Relaxed surfaces of Be2GaCuTe4 (I-4)

Miller indices refer to the conventional cell with roughly a = 5.8 Å, c = 11.6 Å. A slab's termination, or an adsorbate's site, needn't be the most stable one. Unless it was free, the lattice is the bulk crystal's, which may come from another functional.

A (323) slab (14 Be, 7 Cu, 7 Ga and 28 Te atoms), relaxed in r2SCAN+rVV10 with the first 21 atoms held:
56
Lattice="10.8699 0 0 -4.6244 12.1162 0 0 0 24.4731" pbc="T T F"
Te 3.135 1.922 10.584
Cu -2.301 11.626 10.645
Te -0.69 3.273 10.777
Ga 9.314 0.802 11.017
Te 6.235 4.385 11.11
Be 5.435 2.094 11.389
Te 2.211 5.745 11.596
Be 1.556 3.386 11.761
Cu 8.547 4.678 12.133
Te -1.511 7.089 12.073
Te 5.534 8.44 12.266
Ga 4.668 5.969 12.505
Te 1.588 9.552 12.598
Be 0.789 7.261 12.877
Te -2.435 10.912 13.084
Be -3.09 8.553 13.25
Te 9.338 0.14 13.561
Cu 3.901 9.845 13.622
Te 5.513 1.491 13.754
Ga 0.022 11.137 13.994
Te 1.567 2.603 14.087
Te 0.939 2.38 7.267
Te 7.988 4.051 7.282
Te 4.363 5.25 7.455
Te 0.14 6.201 8.115
Cu 7.395 1.982 8.334
Be -0.724 3.952 8.437
Ga 2.793 3.652 8.525
Te 7.003 7.617 8.515
Be 6.479 5.265 8.762
Be 1.439 0.782 8.924
Te 3.15 8.804 8.932
Cu 2.57 6.247 9.062
Te -0.637 10.268 9.155
Ga -1.429 7.808 9.501
Te 6.134 11.261 9.599
Be 5.397 8.834 9.836
Te 6.832 0.492 10.149
Be 1.58 10.146 10.187
Be 0.781 0.355 14.37
Te 8.514 3.969 14.628
Cu 3.887 3.073 14.67
Be 7.778 1.631 14.799
Te 4.704 5.358 15.153
Te 0.814 6.495 15.227
Be 7.052 5.644 15.266
Be 3.046 7 15.572
Te -2.973 7.849 15.652
Cu -0.496 8.463 16.003
Te 3.636 9.151 16.239
Ga 6.14 9.687 16.188
Ga 0.071 3.788 16.26
Te -0.067 10.821 16.615
Be 2.296 11.098 16.668
Te -3.956 11.985 16.773
Te 8.046 0.921 17.097

A (323) slab (14 Be, 7 Cu, 7 Ga and 28 Te atoms), relaxed in r2SCAN+rVV10 with the first 21 atoms held:
56
Lattice="10.8699 0 0 -4.6244 12.1162 0 0 0 24.4731" pbc="T T F"
Te 3.135 1.922 10.584
Cu -2.301 11.626 10.645
Te -0.69 3.273 10.777
Ga 9.314 0.802 11.017
Te 6.235 4.385 11.11
Be 5.435 2.094 11.389
Te 2.211 5.745 11.596
Be 1.556 3.386 11.761
Cu 8.547 4.678 12.133
Te -1.511 7.089 12.073
Te 5.534 8.44 12.266
Ga 4.668 5.969 12.505
Te 1.588 9.552 12.598
Be 0.789 7.261 12.877
Te -2.435 10.912 13.084
Be -3.09 8.553 13.25
Te 9.338 0.14 13.561
Cu 3.901 9.845 13.622
Te 5.513 1.491 13.754
Ga 0.022 11.137 13.994
Te 1.567 2.603 14.087
Te 0.927 2.377 7.266
Te 7.966 3.994 7.273
Te 4.36 5.254 7.46
Te 0.14 6.18 8.144
Cu 7.316 1.949 8.325
Be -0.765 3.945 8.415
Ga 2.771 3.665 8.515
Te 7.009 7.606 8.514
Be 6.465 5.25 8.735
Be 1.435 0.792 8.929
Te 3.167 8.794 8.962
Cu 2.555 6.246 9.063
Te -0.634 10.261 9.165
Ga -1.436 7.801 9.495
Te 6.142 11.263 9.605
Be 5.408 8.833 9.833
Te 6.829 0.475 10.165
Be 1.574 10.138 10.189
Be 0.775 0.354 14.369
Te 8.52 3.974 14.625
Cu 3.886 3.07 14.674
Be 7.78 1.634 14.794
Te 4.716 5.35 15.161
Te 0.827 6.493 15.229
Be 7.057 5.649 15.276
Be 3.063 6.988 15.575
Te -2.965 7.854 15.654
Cu -0.491 8.45 16.007
Ga 0.072 3.805 16.227
Te 3.652 9.137 16.244
Ga 6.145 9.69 16.179
Te -0.039 10.81 16.61
Be 2.308 11.085 16.658
Te -4.012 12.009 16.774
Te 8.032 0.933 17.094

A (211) slab (10 Be, 5 Cu, 5 Ga and 20 Te atoms), relaxed in r2SCAN+rVV10 with the first 15 atoms held:
40
Lattice="7.1066 0 0 -0.0332 10.8699 0 0 0 27.5075" pbc="T T F"
Te 5.907 3.132 11.734
Ga 7.073 9.314 11.922
Te 4.605 10.173 12.206
Be 5.9 5.431 12.557
Te 3.599 6.224 12.764
Be 4.727 1.549 13.191
Te 2.383 2.197 13.524
Cu 3.52 8.536 13.826
Te 1.147 9.341 14.272
Ga 2.347 4.653 14.46
Te 6.984 5.512 14.744
Be 1.173 0.771 15.095
Te 5.979 1.563 15.302
Be 7.073 7.758 15.729
Te 4.73 8.406 16.062
Te 0.481 8.591 7.271
Te 4.704 0.595 8.309
Be 6.834 10.365 8.564
Cu 5.942 7.734 8.871
Te 3.399 7.798 9.039
Te 2.178 4.046 9.403
Ga 4.294 2.715 9.756
Be 3.512 10.015 9.99
Te 1.281 0.073 10.31
Be 2.419 6.191 10.596
Te -0.013 6.84 10.965
Cu 1.27 2.463 11.222
Cu 5.961 3.865 16.455
Te 3.522 4.621 16.718
Ga 4.7 10.864 17.056
Te 2.247 0.91 17.302
Be 3.428 6.962 17.486
Te 1.179 7.648 17.891
Be 2.331 3.202 18.33
Cu 0.758 10.05 18.39
Te 0.029 3.996 18.728
Ga 4.826 5.723 19.199
Te 5.776 0.018 19.429
Be 5.599 2.385 19.481
Te 3.67 3.454 20.335

A (130) slab (24 Be, 12 Cu, 12 Ga and 48 Te atoms), relaxed in r2SCAN+rVV10:
96
Lattice="11.5914 0 0 0 18.3919 0 0 0 25.2951" pbc="T T F"
Te 4.135 2.132 7.086
Ga 1.914 3.996 7.119
Te 10.473 10.598 7.441
Te 1.638 17.642 7.747
Te 6.893 17.338 7.758
Te 0.855 8.572 7.962
Be 8.043 15.297 7.977
Te 7.854 7.774 8.321
Cu 4.062 17.035 8.306
Ga 6.655 13.656 8.525
Be 5.175 3.591 8.581
Te 10.262 14.678 8.59
Te 4.213 5.724 8.694
Be 11.19 12.497 8.663
Be 2.799 1.12 8.838
Te 9.784 5.858 9.136
Te 4.262 14.596 9.082
Cu 8.08 0.602 9.232
Be 8.886 9.855 9.172
Cu 2.415 9.754 9.43
Ga 0.204 16.672 9.675
Te 1.294 2.812 9.756
Te 7.171 2.907 9.806
Be 5.736 16.611 9.824
Ga 5.863 7.171 10.045
Be 11.464 7.507 9.989
Te 7.302 11.577 9.953
Te 1.533 12.049 9.959
Cu 8.707 13.751 10.547
Te 4.256 0.058 10.633
Cu 2.918 4.591 10.63
Te 10.057 0.055 10.699
Be 8.541 4.678 10.907
Te 4.333 9.182 10.917
Be 2.907 13.816 10.921
Te 10.108 9.137 11.086
Be 11.453 1.963 11.474
Te 7.337 15.736 11.499
Te 1.502 6.552 11.61
Te 1.416 15.552 11.723
Ga 5.78 1.859 11.801
Be 5.75 10.968 11.773
Ga 0.047 11.059 11.92
Te 7.146 6.247 12.085
Cu 2.764 17.556 12.444
Te 9.992 3.609 12.544
Te 4.276 12.732 12.63
Be 8.73 17.509 12.566
Be 2.935 8.239 12.73
Te 10.072 13.017 12.665
Te 4.196 3.747 12.751
Cu 8.56 8.192 12.851
Te 1.35 1.11 13.21
Ga 5.843 14.689 13.375
Ga 11.575 5.498 13.494
Be 11.545 14.781 13.522
Te 7.212 10.197 13.572
Te 7.298 0.805 13.685
Be 5.658 5.393 13.821
Te 1.542 10.012 13.796
Te 4.312 16.611 14.209
Be 2.745 2.678 14.389
Be 8.703 11.933 14.375
Te 10.129 16.567 14.379
Te 4.261 7.302 14.596
Cu 8.713 2.765 14.665
Te 10.051 7.299 14.662
Cu 2.912 11.998 14.748
Ga 0.067 0.186 15.25
Te 7.328 13.7 15.336
Te 1.506 14.172 15.342
Be 5.668 18.242 15.307
Te 1.375 4.449 15.489
Te 7.089 4.545 15.539
Be 11.531 9.138 15.471
Ga 6 9.077 15.62
Cu 8.211 15.994 15.865
Cu 2.284 6.755 16.063
Be 3.09 15.894 16.124
Te 3.988 1.499 16.159
Te 10.057 11.153 16.213
Be 8.595 6.237 16.458
Te 10.009 1.633 16.601
Be 5.394 13.251 16.632
Be 10.971 3.766 16.714
Te 4.466 11.071 16.705
Ga 0.859 12.092 16.77
Cu 9.858 8.714 16.989
Te 2.059 17.974 16.974
Be 2.247 10.451 17.318
Te 6.651 17.176 17.333
Te 7.434 8.106 17.548
Te 1.098 8.411 17.537
Te 4.677 15.151 17.854
Ga 7.709 3.361 18.176
Te 9.931 5.225 18.209

A (233) slab (14 Be, 7 Cu, 7 Ga and 28 Te atoms), relaxed in r2SCAN+rVV10 with the first 21 atoms held:
56
Lattice="10.8699 0 0 4.6244 12.1162 0 0 0 24.3909" pbc="T T F"
Te 5.5 4.116 10.386
Cu 2.323 0.49 10.479
Te 1.429 2.859 10.736
Ga 13.938 11.314 10.851
Te 8.495 1.693 10.978
Be 10.059 10.022 11.224
Te 4.717 0.239 11.307
Be 6.18 8.73 11.596
Te 5.478 11.065 11.874
Cu 13.171 7.439 11.968
Te 12.277 9.808 12.224
Ga 9.292 6.147 12.34
Te 8.473 8.642 12.466
Be 5.413 4.855 12.712
Te 4.696 7.188 12.795
Be 1.534 3.563 13.084
Te 11.702 5.898 13.363
Cu 8.525 2.271 13.456
Te 7.631 4.641 13.713
Ga 4.646 0.98 13.829
Te 3.827 3.475 13.955
Te 9.584 2.287 7.386
Te 6.79 1.586 7.568
Te 2.267 0.401 7.672
Be 10.799 0.302 7.8
Cu 11.553 11.329 8.136
Te 13.967 10.591 8.251
Ga 3.145 3.923 8.643
Te 9.999 9.504 8.805
Be 3.793 8.455 8.913
Ga 7.44 10.437 9.057
Be 10.906 7.273 9.219
Te 6.11 8.146 9.183
Te 13.171 6.759 9.401
Cu 7.037 5.841 9.532
Be 10.096 3.018 9.735
Te 9.468 5.462 9.755
Be 6.303 1.836 10.022
Te 11.001 2.024 14.309
Be 5.442 11.784 14.285
Be 12.461 10.381 14.628
Te 7.036 0.648 14.793
Cu 8.545 9.26 14.991
Te 7.67 11.655 15.28
Ga 4.648 7.985 15.366
Te 14.714 10.487 15.549
Be 11.539 6.689 15.661
Te 10.958 9.035 15.922
Be 7.696 5.596 16.091
Cu 4.118 4.613 16.154
Ga 9.519 2.985 16.296
Be 7.341 2.32 16.396
Te 7.004 7.873 16.476
Te 2.917 6.673 16.836
Te 9.98 5.436 17.045
Te 6.248 4.1 17.406

A (132) slab (12 Be, 6 Cu, 6 Ga and 24 Te atoms), relaxed in r2SCAN+rVV10 with the first 20 atoms held:
48
Lattice="7.1066 0 0 2.4131 15.7365 0 0 0 24.7699" pbc="T T F"
Te 2.469 2.886 10.628
Te 1.127 6.719 10.636
Te 7.103 10.669 10.827
Te 5.96 14.788 10.767
Ga 7.107 2.15 11.153
Be 5.933 6.084 11.153
Be 4.76 10.018 11.153
Cu 3.586 13.952 11.153
Te 4.849 7.895 12.381
Te 3.507 11.728 12.389
Te 5.927 4.06 12.52
Te 9.483 15.678 12.58
Cu 3.553 3.224 12.906
Ga 2.38 7.158 12.906
Be 8.313 11.093 12.906
Be 7.14 15.027 12.906
Te 3.474 1.001 14.142
Te 7.229 12.904 14.134
Te 2.344 4.95 14.333
Te 8.307 9.069 14.273
Te 5.897 12.711 7.053
Te 1.588 3.983 7.16
Te 2.237 1.108 7.255
Be 0.292 0.162 8.214
Cu 6.461 4.087 8.184
Be 4.011 11.953 8.166
Ga 6.088 8.358 8.336
Te 2.455 13.635 8.838
Te 5.771 1.743 8.878
Te 3.626 9.738 8.934
Te 4.822 5.805 8.976
Be 2.453 4.924 9.296
Ga 7.044 12.893 9.321
Be 3.477 1.062 9.399
Cu 8.276 8.93 9.414
Be 1.211 0.376 14.731
Be 7.041 4.287 14.719
Cu 5.867 8.21 14.741
Ga 4.668 12.152 14.746
Cu 8.569 13.934 15.923
Ga 5.391 0.453 15.987
Te 7.345 2.229 16.027
Te 6.011 6.024 16.036
Be 3.651 5.998 16.116
Be 2.825 8.883 16.061
Te 3.875 14.185 16.228
Te 4.849 10.049 16.258
Te 2.289 7.184 17.568

A (312) slab (12 Be, 6 Cu, 6 Ga and 24 Te atoms), relaxed in r2SCAN+rVV10 with the first 16 atoms held:
48
Lattice="7.1066 0 0 -2.4131 15.7365 0 0 0 23.5953" pbc="T T F"
Cu 1.173 1.785 10.636
Be 2.347 5.719 10.636
Be 3.52 9.653 10.636
Ga 4.693 13.587 10.636
Te 1.219 10.402 10.968
Te 0.003 6.305 11.069
Te 2.225 14.389 11.054
Te 5.907 2.507 11.206
Be 4.727 0.71 12.389
Be 5.9 4.644 12.389
Ga -0.033 8.578 12.389
Cu 1.14 12.512 12.389
Te 3.599 5.393 12.721
Te 2.383 1.296 12.822
Te 4.605 9.38 12.807
Te -1.233 13.235 12.959
Te 5.79 4.664 7.242
Te -0.209 8.862 7.313
Te 4.459 0.632 7.44
Te 0.933 12.694 7.399
Ga 1.535 7.03 7.693
Be 0.929 4.878 7.754
Cu 3.23 12.423 8.042
Be 3.318 14.802 8.636
Cu 6.018 6.812 8.743
Be 0.828 14.678 8.716
Ga 4.774 2.885 8.83
Be 0.184 10.737 8.752
Te -1.429 15.461 9.14
Te 2.256 3.658 9.317
Te 3.546 7.523 9.427
Te 4.901 11.283 9.381
Ga 2.535 3.574 14.208
Cu 3.658 7.452 14.205
Be -1.198 15.349 14.232
Be 4.804 11.379 14.261
Te 5.939 0.377 14.52
Te -0.016 4.302 14.526
Te 2.34 11.94 14.624
Te 1.174 8.163 14.72
Be -0.459 6.503 15.34
Cu 5.434 2.649 15.446
Be 0.618 10.409 15.425
Ga 1.798 14.339 15.385
Te -1.402 10.831 16.376
Te -0.278 15.188 16.447
Te 4.613 6.738 16.456
Te 3.66 3.919 16.583

A (123) slab (10 Be, 5 Cu, 5 Ga and 20 Te atoms), relaxed in r2SCAN+rVV10 with the first 16 atoms held:
40
Lattice="7.1066 0 0 -2.3799 12.7854 0 0 0 24.8238" pbc="T T F"
Ga 4.727 0.88 10.367
Te 5.979 3.182 10.582
Cu -1.207 11.681 10.906
Te 2.258 1.177 11.221
Be 2.347 9.697 11.445
Te 3.527 11.816 11.816
Be -1.207 7.712 11.985
Te 0.003 9.827 12.162
Ga 2.347 5.728 12.524
Te 3.599 8.03 12.74
Cu 5.9 3.744 13.064
Te -0.122 6.025 13.378
Be 2.347 1.76 13.603
Te 3.527 3.879 13.974
Be 3.52 12.561 14.142
Te 0.003 1.89 14.32
Te 1.199 2.193 7.425
Ga 4.648 8.615 7.41
Be 0.053 0.234 7.83
Te 4.713 0.331 7.796
Be 1.171 11.104 8.294
Te -1.177 11.029 8.386
Te 2.341 9.194 9.046
Cu 1.121 7.051 9.326
Te 5.762 7.07 9.607
Be 1.19 2.794 9.707
Be 4.707 5 9.84
Te 2.345 4.967 9.967
Ga -0.193 10.426 14.738
Te 1.154 12.774 14.787
Cu 3.44 8.665 15.233
Te 4.528 10.952 15.622
Be -0.035 6.736 15.753
Be 3.557 4.778 16.269
Te 1.094 8.821 16.279
Ga -0.301 3.259 16.503
Te 4.736 6.864 16.468
Cu 3.877 1.321 16.756
Te 1.28 5.135 17.167
Te 4.682 3.249 17.934

A (130) slab (12 Be, 6 Cu, 6 Ga and 24 Te atoms), relaxed in r2SCAN+rVV10 with the first 20 atoms held:
48
Lattice="10.8699 0 0 4.6896 9.8063 0 0 0 25.1907" pbc="T T F"
Te 8.633 3.678 10.704
Cu 5.435 0 10.808
Be 2.345 4.903 10.808
Te 5.426 8.508 10.913
Ga 6.224 3.923 11.728
Te 9.23 7.58 11.659
Be 14.004 8.826 11.728
Te 1.627 2.788 11.797
Te 13.301 6.62 12.543
Cu 10.103 2.942 12.648
Be 7.013 7.845 12.648
Te 5.405 1.644 12.752
Te 9.209 0.716 13.498
Be 3.112 1.961 13.567
Te 6.295 5.73 13.636
Ga 10.892 6.864 13.567
Te 7.099 9.562 14.382
Be 6.991 0.981 14.487
Cu 3.901 5.884 14.487
Te 10.073 4.585 14.591
Ga 12.811 9.515 7.042
Te 7.073 2.5 7.165
Te 10.727 1.407 7.819
Te 8.223 6.675 7.94
Be 5.282 2.672 8.607
Cu 10.497 3.726 8.587
Te 3.839 0.809 8.754
Be 8.551 1.927 8.988
Te 11.808 5.752 9.044
Be 9.189 8.379 9.176
Cu 6.148 6.688 9.331
Te 4.634 4.683 9.781
Be 9.502 5.761 9.756
Ga 1.438 1.02 9.859
Te 12.522 9.603 9.971
Ga 15.466 9.773 15.405
Te 2.895 3.534 15.474
Be 7.914 4.886 15.549
Te 10.928 8.733 15.473
Cu 8.505 8.237 15.976
Te 7.498 2.597 16.442
Be 11.5 3.927 16.359
Ga 5.201 4.782 16.446
Te 3.887 7.5 16.648
Be 12.398 7.352 16.714
Te 10.275 1.893 17.185
Te 8.354 6.332 17.519
Te 11.18 5.763 18.013

A (103) slab (16 Be, 8 Cu, 8 Ga and 32 Te atoms), relaxed in r2SCAN+rVV10 with the first 22 atoms held:
64
Lattice="10.8699 0 0 3.1119 11.2081 0 0 0 27.1333" pbc="T T F"
Te 7.081 2.594 11.524
Te 8.637 8.199 11.524
Be 8.503 0.657 11.958
Be 10.059 6.261 11.958
Te 10.803 1.402 12.307
Te 12.359 7.006 12.307
Be 3.068 5.184 12.762
Be 4.624 10.788 12.762
Te 3.758 0.432 13.267
Te 5.314 6.036 13.267
Cu 6.948 4.107 13.567
Cu 8.503 9.711 13.567
Te 9.26 5.099 13.952
Te 10.816 10.704 13.952
Ga 10.827 3.03 14.371
Ga 12.382 8.634 14.371
Te 2.413 3.89 14.742
Te 3.969 9.495 14.742
Be 3.836 1.953 15.176
Be 5.392 7.557 15.176
Te 6.135 2.698 15.525
Te 7.691 8.302 15.525
Te 7.951 2.78 7.333
Te 9.368 8.251 7.368
Cu 5.959 1.54 7.875
Te 0.96 1.302 7.968
Te 2.535 6.862 8.024
Ga 10.902 6.591 8.439
Ga 9.359 0.95 8.473
Te 6.163 5.82 8.962
Te 4.53 0.054 9.135
Be 3.859 5.325 9.221
Be 5.278 10.928 9.184
Be 7.663 3.96 9.512
Be 9.256 9.383 9.456
Te 9.988 4.727 10.041
Te 11.536 10.321 10.043
Cu 11.539 2.661 10.184
Cu 13.111 8.271 10.193
Te 2.98 3.744 10.734
Te 4.542 9.346 10.753
Ga 6.207 7.292 11.131
Ga 4.638 1.752 11.204
Be 7.709 0.901 15.966
Be 9.234 6.475 16.033
Te 9.991 1.676 16.462
Te 11.556 7.274 16.459
Cu 2.26 5.275 16.918
Cu 3.805 10.881 16.926
Te 3.031 0.767 17.147
Te 4.576 6.389 17.14
Ga 6.237 4.367 17.629
Ga 7.661 9.834 17.702
Be 10.293 3.569 17.89
Te 10.2 10.711 17.896
Be 11.98 9.085 17.952
Te 8.656 5.283 18.082
Be 3.186 2.643 18.664
Be 4.832 8.241 18.718
Te 1.386 4.087 19.032
Te 3.017 9.695 19.081
Cu 6.412 1.382 19.255
Te 5.173 3.368 19.819
Te 6.85 8.728 19.812
